Relaxed structures from a DFT study of HexSH adsorbed on Ru(0001), with a quarter layer of O in hcp hollows (2×2)

They can include metastable forms and reference structures, such as a clean host or a free molecule. Learned potentials proposed many of the starting structures, and made any amorphous part.

A slab (C6H14O4Ru64S), relaxed in r2SCAN+rVV10 with the first 32 atoms held:
89
Lattice="10.788 0 0 -5.394 9.3427 0 0 0 31" pbc="T T F"
Ru 0 1.557 5
Ru 2.697 1.557 5
Ru 5.394 1.557 5
Ru 8.091 1.557 5
Ru -1.349 3.893 5
Ru 1.349 3.893 5
Ru 4.045 3.893 5
Ru 6.743 3.893 5
Ru -2.697 6.229 5
Ru 0 6.229 5
Ru 2.697 6.229 5
Ru 5.394 6.229 5
Ru -4.045 8.564 5
Ru -1.349 8.564 5
Ru 1.349 8.564 5
Ru 4.045 8.564 5
Ru 1.349 0.779 7.126
Ru 4.045 0.779 7.126
Ru 6.743 0.779 7.126
Ru 9.44 0.779 7.126
Ru 0 3.114 7.126
Ru 2.697 3.114 7.126
Ru 5.394 3.114 7.126
Ru 8.091 3.114 7.126
Ru -1.349 5.45 7.126
Ru 1.349 5.45 7.126
Ru 4.045 5.45 7.126
Ru 6.743 5.45 7.126
Ru -2.697 7.786 7.126
Ru 0 7.786 7.126
Ru 2.697 7.786 7.126
Ru 5.394 7.786 7.126
Ru 0.008 1.554 9.214
Ru 5.4 1.553 9.213
Ru -2.689 6.225 9.213
Ru 2.703 6.225 9.213
Ru 2.703 1.528 9.277
Ru 8.098 1.529 9.269
Ru -1.321 3.904 9.274
Ru 1.323 3.909 9.271
Ru 4.075 3.902 9.27
Ru 6.717 3.906 9.266
Ru 0.004 6.199 9.273
Ru 5.399 6.199 9.269
Ru -4.017 8.575 9.274
Ru -1.371 8.577 9.27
Ru 1.375 8.572 9.268
Ru 4.022 8.578 9.27
Ru 6.836 0.746 11.348
Ru 2.696 3.119 11.288
Ru 8.09 3.114 11.264
Ru -0.005 7.789 11.332
Ru 5.394 7.785 11.265
Ru 1.429 0.722 11.359
Ru 3.973 0.737 11.351
Ru 9.366 0.737 11.363
Ru -0.008 3.199 11.357
Ru 5.402 3.201 11.357
Ru -1.272 5.391 11.36
Ru 1.274 5.403 11.351
Ru 4.138 5.404 11.353
Ru 6.663 5.403 11.357
Ru -2.708 7.868 11.354
Ru 2.713 7.874 11.357
O 0.013 1.554 12.499
O 5.406 1.558 12.509
O -2.703 6.208 12.493
O 2.715 6.215 12.484
H 2.565 2.76 13.289
S 0.277 7.869 13.711
H 0.304 9.207 13.892
H 2.701 4.361 14.12
H 3.361 0.746 14.22
H -2.091 7.958 14.157
C 2.521 3.298 14.273
H 1.491 3.147 14.607
C -1.231 7.59 14.717
H 4.549 2.847 14.807
H -1.324 6.506 14.784
C 3.344 1.127 15.25
C 3.542 2.635 15.18
H 2.343 0.896 15.636
H 5.396 0.709 15.725
C 4.402 0.417 16.084
C -1.124 8.236 16.093
H 3.476 3.075 16.183
H -0.289 7.795 16.646
H -2.038 7.958 16.631
H 4.353 0.773 17.119

A slab (C6H14O4Ru64S), relaxed in r2SCAN+rVV10 with the first 32 atoms held:
89
Lattice="10.788 0 0 -5.394 9.3427 0 0 0 31" pbc="T T F"
Ru 0 1.557 5
Ru 2.697 1.557 5
Ru 5.394 1.557 5
Ru 8.091 1.557 5
Ru -1.349 3.893 5
Ru 1.349 3.893 5
Ru 4.045 3.893 5
Ru 6.743 3.893 5
Ru -2.697 6.229 5
Ru 0 6.229 5
Ru 2.697 6.229 5
Ru 5.394 6.229 5
Ru -4.045 8.564 5
Ru -1.349 8.564 5
Ru 1.349 8.564 5
Ru 4.045 8.564 5
Ru 1.349 0.779 7.126
Ru 4.045 0.779 7.126
Ru 6.743 0.779 7.126
Ru 9.44 0.779 7.126
Ru 0 3.114 7.126
Ru 2.697 3.114 7.126
Ru 5.394 3.114 7.126
Ru 8.091 3.114 7.126
Ru -1.349 5.45 7.126
Ru 1.349 5.45 7.126
Ru 4.045 5.45 7.126
Ru 6.743 5.45 7.126
Ru -2.697 7.786 7.126
Ru 0 7.786 7.126
Ru 2.697 7.786 7.126
Ru 5.394 7.786 7.126
Ru 0.009 1.555 9.214
Ru 5.399 1.555 9.213
Ru -2.69 6.227 9.214
Ru 2.703 6.225 9.214
Ru 2.701 1.529 9.269
Ru 8.097 1.528 9.268
Ru -1.32 3.904 9.273
Ru 1.326 3.906 9.271
Ru 4.068 3.902 9.271
Ru 6.718 3.908 9.269
Ru 0.004 6.203 9.275
Ru 5.398 6.201 9.27
Ru -4.02 8.576 9.272
Ru -1.371 8.579 9.271
Ru 1.376 8.574 9.271
Ru 4.02 8.578 9.266
Ru 3.975 0.727 11.349
Ru 2.691 3.118 11.339
Ru 8.091 3.115 11.264
Ru -0.003 7.79 11.285
Ru 5.394 7.786 11.264
Ru 1.422 0.724 11.36
Ru 6.837 0.729 11.353
Ru 9.36 0.734 11.357
Ru -0.011 3.206 11.357
Ru 5.411 3.21 11.353
Ru -1.267 5.401 11.36
Ru 1.27 5.415 11.352
Ru 4.133 5.419 11.355
Ru 6.666 5.41 11.36
Ru -2.702 7.872 11.355
Ru 2.7 7.873 11.362
O -0.015 1.559 12.494
O 5.424 1.552 12.474
O -2.691 6.223 12.498
O 2.7 6.232 12.513
H -0.197 7.98 13.599
S 3.023 3.232 13.702
H 1.673 0.424 13.978
H 2.603 4.481 13.997
H 4.107 0.807 14.196
H -2.452 7.784 14.43
H -0.857 5.686 14.474
H 0.837 2.621 14.563
H 0.883 5.981 14.587
C -0.327 7.774 14.69
C 2.08 0.873 14.892
C 1.858 2.376 14.854
C 3.528 0.428 15.044
C -0.093 6.299 14.961
C -1.717 8.252 15.095
H 0.446 8.381 15.175
H 1.467 0.477 15.711
H 2.086 2.833 15.82
H 3.979 0.886 15.933
H -0.133 6.095 16.035
H -1.946 7.884 16.102

A slab (C6H14O4Ru64S), relaxed in rev-vdW-DF2 with the first 32 atoms held:
89
Lattice="10.8452 0 0 -5.4226 9.3922 0 0 0 31.1643" pbc="T T F"
Ru 0 1.565 5.027
Ru 2.711 1.565 5.027
Ru 5.423 1.565 5.027
Ru 8.134 1.565 5.027
Ru -1.356 3.914 5.027
Ru 1.356 3.914 5.027
Ru 4.066 3.914 5.027
Ru 6.779 3.914 5.027
Ru -2.711 6.262 5.027
Ru 0 6.262 5.027
Ru 2.711 6.262 5.027
Ru 5.423 6.262 5.027
Ru -4.066 8.609 5.027
Ru -1.356 8.609 5.027
Ru 1.356 8.609 5.027
Ru 4.066 8.609 5.027
Ru 1.356 0.783 7.164
Ru 4.066 0.783 7.164
Ru 6.779 0.783 7.164
Ru 9.49 0.783 7.164
Ru 0 3.131 7.164
Ru 2.711 3.131 7.164
Ru 5.423 3.131 7.164
Ru 8.134 3.131 7.164
Ru -1.356 5.479 7.164
Ru 1.356 5.479 7.164
Ru 4.066 5.479 7.164
Ru 6.779 5.479 7.164
Ru -2.711 7.827 7.164
Ru 0 7.827 7.164
Ru 2.711 7.827 7.164
Ru 5.423 7.827 7.164
Ru 2.716 1.538 9.324
Ru 8.14 1.539 9.316
Ru 0.008 1.562 9.266
Ru 5.428 1.562 9.264
Ru -1.33 3.925 9.32
Ru 1.332 3.929 9.318
Ru 4.094 3.922 9.317
Ru 6.755 3.926 9.313
Ru 0.003 6.235 9.32
Ru 5.426 6.234 9.316
Ru -2.704 6.259 9.264
Ru 2.717 6.258 9.263
Ru -4.04 8.62 9.32
Ru -1.377 8.622 9.317
Ru 1.38 8.617 9.315
Ru 4.045 8.622 9.317
Ru 2.711 3.135 11.345
Ru 8.133 3.131 11.325
Ru 5.422 7.827 11.327
Ru 1.436 0.73 11.42
Ru 3.994 0.745 11.412
Ru 9.418 0.743 11.423
Ru 6.87 0.752 11.406
Ru -0.008 3.213 11.417
Ru 5.428 3.214 11.418
Ru -1.281 5.421 11.419
Ru 1.283 5.432 11.41
Ru 4.157 5.433 11.413
Ru 6.699 5.433 11.417
Ru -0.005 7.831 11.393
Ru -2.724 7.907 11.413
Ru 2.727 7.913 11.417
O 0.013 1.563 12.567
O 5.435 1.565 12.577
O -2.718 6.241 12.559
O 2.728 6.247 12.552
H 2.606 2.974 13.448
S 0.291 7.906 13.782
H 0.344 9.256 13.962
H -2.09 8.063 14.214
H 3.372 0.822 14.326
H 2.69 4.478 14.427
C 2.536 3.393 14.492
H 1.501 3.187 14.806
H -1.363 6.574 14.843
C -1.24 7.664 14.785
H 4.581 2.917 14.981
C 3.372 1.173 15.376
C 3.568 2.687 15.358
H 5.441 0.725 15.796
H 2.37 0.928 15.775
C 4.444 0.435 16.176
C -1.125 8.3 16.168
H 3.517 3.088 16.387
H -0.288 7.842 16.721
H -2.047 8.023 16.711
H 4.423 0.779 17.224

A slab (C6H14O4Ru64S), relaxed in vdW-DF2 with the first 32 atoms held:
89
Lattice="11.1785 0 0 -5.5893 9.6809 0 0 0 32.1222" pbc="T T F"
Ru 0 1.613 5.181
Ru 2.795 1.613 5.181
Ru 5.589 1.613 5.181
Ru 8.384 1.613 5.181
Ru -1.398 4.034 5.181
Ru 1.398 4.034 5.181
Ru 4.191 4.034 5.181
Ru 6.987 4.034 5.181
Ru -2.795 6.455 5.181
Ru 0 6.455 5.181
Ru 2.795 6.455 5.181
Ru 5.589 6.455 5.181
Ru -4.191 8.874 5.181
Ru -1.398 8.874 5.181
Ru 1.398 8.874 5.181
Ru 4.191 8.874 5.181
Ru 1.398 0.807 7.384
Ru 4.191 0.807 7.384
Ru 6.987 0.807 7.384
Ru 9.782 0.807 7.384
Ru 0 3.227 7.384
Ru 2.795 3.227 7.384
Ru 5.589 3.227 7.384
Ru 8.384 3.227 7.384
Ru -1.398 5.647 7.384
Ru 1.398 5.647 7.384
Ru 4.191 5.647 7.384
Ru 6.987 5.647 7.384
Ru -2.795 8.068 7.384
Ru 0 8.068 7.384
Ru 2.795 8.068 7.384
Ru 5.589 8.068 7.384
Ru 0.007 1.611 9.541
Ru 5.595 1.61 9.54
Ru -2.787 6.451 9.54
Ru 2.8 6.452 9.54
Ru 2.799 1.582 9.611
Ru 8.39 1.582 9.606
Ru -1.367 4.049 9.609
Ru 4.225 4.045 9.607
Ru 6.958 4.05 9.601
Ru 1.369 4.051 9.606
Ru 0.003 6.427 9.616
Ru 5.594 6.42 9.606
Ru -4.161 8.888 9.608
Ru -1.419 8.887 9.609
Ru 1.423 8.883 9.611
Ru 4.164 8.89 9.604
Ru 2.795 3.23 11.676
Ru 8.383 3.228 11.666
Ru 5.589 8.068 11.666
Ru 1.493 0.749 11.776
Ru 4.102 0.767 11.764
Ru 7.095 0.769 11.76
Ru 9.697 0.76 11.777
Ru -0.005 3.325 11.773
Ru 5.593 3.328 11.776
Ru -1.307 5.58 11.775
Ru 1.314 5.588 11.764
Ru 4.296 5.592 11.771
Ru 6.896 5.595 11.775
Ru -0.007 8.07 11.751
Ru -2.809 8.166 11.764
Ru 2.813 8.17 11.769
O 0.014 1.611 12.911
O 5.6 1.609 12.917
O -2.794 6.44 12.905
O 2.81 6.442 12.893
H 2.636 3.366 14.17
S 0.252 8.12 14.285
H 0.448 9.451 14.437
H -2.132 8.525 14.647
H 3.427 1.052 14.895
C 2.727 3.704 15.216
H 2.954 4.771 15.191
H -1.583 6.992 15.317
C -1.359 8.056 15.252
H 4.781 3.066 15.459
H 1.742 3.564 15.673
C 3.517 1.377 15.938
C 3.812 2.891 15.941
H 5.578 0.777 16.228
H 2.541 1.191 16.405
C -1.236 8.7 16.645
C 4.597 0.548 16.661
H 3.905 3.246 16.975
H -0.447 8.196 17.211
H -2.179 8.486 17.165
H 4.656 0.867 17.708

A slab (O4Ru64), relaxed in rev-vdW-DF2 with the first 32 atoms held:
68
Lattice="10.8452 0 0 -5.4226 9.3922 0 0 0 31.1643" pbc="T T F"
Ru 0 1.565 5.027
Ru 2.711 1.565 5.027
Ru 5.423 1.565 5.027
Ru 8.134 1.565 5.027
Ru -1.356 3.914 5.027
Ru 1.356 3.914 5.027
Ru 4.066 3.914 5.027
Ru 6.779 3.914 5.027
Ru -2.711 6.262 5.027
Ru 0 6.262 5.027
Ru 2.711 6.262 5.027
Ru 5.423 6.262 5.027
Ru -4.066 8.609 5.027
Ru -1.356 8.609 5.027
Ru 1.356 8.609 5.027
Ru 4.066 8.609 5.027
Ru 1.356 0.783 7.164
Ru 4.066 0.783 7.164
Ru 6.779 0.783 7.164
Ru 9.49 0.783 7.164
Ru 0 3.131 7.164
Ru 2.711 3.131 7.164
Ru 5.423 3.131 7.164
Ru 8.134 3.131 7.164
Ru -1.356 5.479 7.164
Ru 1.356 5.479 7.164
Ru 4.066 5.479 7.164
Ru 6.779 5.479 7.164
Ru -2.711 7.827 7.164
Ru 0 7.827 7.164
Ru 2.711 7.827 7.164
Ru 5.423 7.827 7.164
Ru 2.716 1.538 9.319
Ru 8.139 1.538 9.319
Ru 0.007 1.561 9.266
Ru 5.429 1.561 9.266
Ru -1.329 3.923 9.319
Ru 1.332 3.928 9.316
Ru 4.093 3.923 9.319
Ru 6.754 3.928 9.316
Ru 0.004 6.234 9.319
Ru 5.428 6.234 9.319
Ru -2.705 6.257 9.266
Ru 2.718 6.257 9.266
Ru -4.04 8.62 9.319
Ru -1.38 8.624 9.316
Ru 1.382 8.62 9.319
Ru 4.043 8.623 9.316
Ru 2.711 3.131 11.328
Ru 8.133 3.131 11.328
Ru -0.001 7.827 11.328
Ru 5.422 7.827 11.328
Ru 1.44 0.734 11.423
Ru 3.992 0.74 11.422
Ru 6.862 0.734 11.423
Ru 9.416 0.74 11.422
Ru 0 3.217 11.422
Ru 5.422 3.216 11.422
Ru -1.271 5.431 11.423
Ru 1.281 5.437 11.422
Ru 4.151 5.43 11.423
Ru 6.704 5.437 11.422
Ru -2.712 7.913 11.422
Ru 2.711 7.913 11.422
O 0.008 1.561 12.557
O 5.43 1.561 12.557
O -2.704 6.258 12.557
O 2.718 6.258 12.557

A slab (O4Ru64), relaxed in vdW-DF2 with the first 32 atoms held:
68
Lattice="11.1785 0 0 -5.5893 9.6809 0 0 0 32.1222" pbc="T T F"
Ru 0 1.613 5.181
Ru 2.795 1.613 5.181
Ru 5.589 1.613 5.181
Ru 8.384 1.613 5.181
Ru -1.398 4.034 5.181
Ru 1.398 4.034 5.181
Ru 4.191 4.034 5.181
Ru 6.987 4.034 5.181
Ru -2.795 6.455 5.181
Ru 0 6.455 5.181
Ru 2.795 6.455 5.181
Ru 5.589 6.455 5.181
Ru -4.191 8.874 5.181
Ru -1.398 8.874 5.181
Ru 1.398 8.874 5.181
Ru 4.191 8.874 5.181
Ru 1.398 0.807 7.384
Ru 4.191 0.807 7.384
Ru 6.987 0.807 7.384
Ru 9.782 0.807 7.384
Ru 0 3.227 7.384
Ru 2.795 3.227 7.384
Ru 5.589 3.227 7.384
Ru 8.384 3.227 7.384
Ru -1.398 5.647 7.384
Ru 1.398 5.647 7.384
Ru 4.191 5.647 7.384
Ru 6.987 5.647 7.384
Ru -2.795 8.068 7.384
Ru 0 8.068 7.384
Ru 2.795 8.068 7.384
Ru 5.589 8.068 7.384
Ru 0.005 1.61 9.543
Ru 5.595 1.61 9.542
Ru -2.789 6.451 9.542
Ru 2.8 6.451 9.543
Ru 2.798 1.58 9.608
Ru 8.388 1.58 9.608
Ru -1.366 4.047 9.608
Ru 4.223 4.047 9.608
Ru 1.367 4.051 9.604
Ru 6.956 4.051 9.604
Ru 0.003 6.421 9.608
Ru 5.593 6.421 9.608
Ru -4.161 8.888 9.608
Ru -1.427 8.892 9.604
Ru 1.428 8.888 9.608
Ru 4.162 8.892 9.604
Ru 2.792 3.228 11.667
Ru 8.382 3.228 11.666
Ru -0.002 8.069 11.666
Ru 5.587 8.068 11.667
Ru 1.495 0.75 11.778
Ru 4.102 0.757 11.776
Ru 7.084 0.751 11.778
Ru 9.692 0.757 11.776
Ru -0.002 3.33 11.776
Ru 5.588 3.329 11.776
Ru -1.3 5.591 11.778
Ru 1.307 5.597 11.776
Ru 4.289 5.591 11.778
Ru 6.897 5.598 11.776
Ru -2.796 8.171 11.776
Ru 2.793 8.171 11.776
O 0.007 1.61 12.898
O 5.596 1.61 12.898
O -2.788 6.45 12.898
O 2.801 6.45 12.898
